Relaxed crystal structures

InSnGeAs (R3m), relaxed in r2SCAN+rVV10:
{"group": "R3m", "cell": {"a": 4.307, "c": 21.163}, "sites": [["In", "3a", 0, 0, 0], ["Ge", "3a", 0, 0, 0.1247], ["Sn", "3a", 0, 0, 0.499], ["As", "3a", 0, 0, 0.6234]]}

InSnGeAs (Pmn21), relaxed in r2SCAN+rVV10:
{"group": "Pmn2_1", "cell": {"a": 4.305, "b": 8.626, "c": 6.106}, "sites": [["In", "2a", 0, 0.1307, 0], ["As", "2a", 0, 0.8773, 0.7533], ["Ge", "2a", 0, 0.3715, 0.7355], ["Sn", "2a", 0, 0.62, -0.013]]}

InGe2As (Pmn21), relaxed in r2SCAN+rVV10:
{"group": "Pmn2_1", "cell": {"a": 4.119, "b": 8.34, "c": 5.898}, "sites": [["In", "2a", 0, 0.1392, 0], ["As", "2a", 0, 0.8649, 0.7747], ["Ge", "2a", 0, 0.3851, 0.7208], ["Ge", "2a", 0, 0.6126, 0.9857]]}

InGe2As (Pmm2), relaxed in r2SCAN+rVV10:
{"group": "Pmm2", "cell": {"a": 4.129, "b": 12.564, "c": 5.865}, "sites": [["In", "1a", 0, 0, 0], ["As", "1c", 0.5, 0, 0.2672], ["In", "2h", 0.5, 0.1817, 0.4822], ["As", "2g", 0, 0.1788, 0.7559], ["Ge", "2g", 0, 0.3475, 0.97], ["Ge", "2h", 0.5, 0.344, 0.2063], ["Ge", "1d", 0.5, 0.5, 0.4563], ["Ge", "1b", 0, 0.5, 0.6973]]}

BeInAsTe (R3m), relaxed in r2SCAN+rVV10:
{"group": "R3m", "cell": {"a": 4.172, "c": 20.271}, "sites": [["In", "3a", 0, 0, 0], ["Te", "3a", 0, 0, 0.1403], ["Be", "3a", 0, 0, 0.5118], ["As", "3a", 0, 0, 0.6213]]}

BeInAsTe (P3m1), relaxed in r2SCAN+rVV10:
{"group": "P3m1", "cell": {"a": 4.167, "c": 20.335}, "sites": [["In", "1a", 0, 0, 0], ["Te", "1a", 0, 0, 0.1403], ["Be", "1b", "1/3", "2/3", 0.1781], ["Te", "1b", "1/3", "2/3", 0.2968], ["Be", "1c", "2/3", "1/3", 0.3354], ["Te", "1c", "2/3", "1/3", 0.4539], ["Be", "1a", 0, 0, 0.4928], ["As", "1a", 0, 0, 0.6019], ["In", "1b", "1/3", "2/3", 0.6473], ["As", "1b", "1/3", "2/3", 0.7781], ["In", "1c", "2/3", "1/3", 0.8235], ["As", "1c", "2/3", "1/3", 0.9547]]}

BeInAsTe (R3m), relaxed in r2SCAN+rVV10:
{"group": "R3m", "cell": {"a": 4.166, "c": 101.766}, "sites": [["In", "3a", 0, 0, 0], ["Te", "3a", 0, 0, 0.0281], ["Be", "3a", 0, 0, 0.7023], ["Te", "3a", 0, 0, 0.726], ["Be", "3a", 0, 0, 0.4004], ["Te", "3a", 0, 0, 0.4241], ["Be", "3a", 0, 0, 0.0985], ["Te", "3a", 0, 0, 0.1222], ["Be", "3a", 0, 0, 0.7965], ["Te", "3a", 0, 0, 0.8202], ["Be", "3a", 0, 0, 0.4947], ["As", "3a", 0, 0, 0.5165], ["In", "3a", 0, 0, 0.1923], ["As", "3a", 0, 0, 0.2184], ["In", "3a", 0, 0, 0.8941], ["As", "3a", 0, 0, 0.9203], ["In", "3a", 0, 0, 0.5961], ["As", "3a", 0, 0, 0.6223], ["In", "3a", 0, 0, 0.2981], ["As", "3a", 0, 0, 0.3243]]}

BeInAsTe (R3m), relaxed in r2SCAN+rVV10:
{"group": "R3m", "cell": {"a": 4.167, "c": 81.363}, "sites": [["In", "3a", 0, 0, 0], ["Te", "3a", 0, 0, 0.0351], ["Be", "3a", 0, 0, 0.3779], ["Te", "3a", 0, 0, 0.4075], ["Be", "3a", 0, 0, 0.7505], ["Te", "3a", 0, 0, 0.7801], ["Be", "3a", 0, 0, 0.1231], ["Te", "3a", 0, 0, 0.1527], ["Be", "3a", 0, 0, 0.4958], ["As", "3a", 0, 0, 0.523], ["In", "3a", 0, 0, 0.8677], ["As", "3a", 0, 0, 0.9004], ["In", "3a", 0, 0, 0.2451], ["As", "3a", 0, 0, 0.2779], ["In", "3a", 0, 0, 0.6226], ["As", "3a", 0, 0, 0.6553]]}
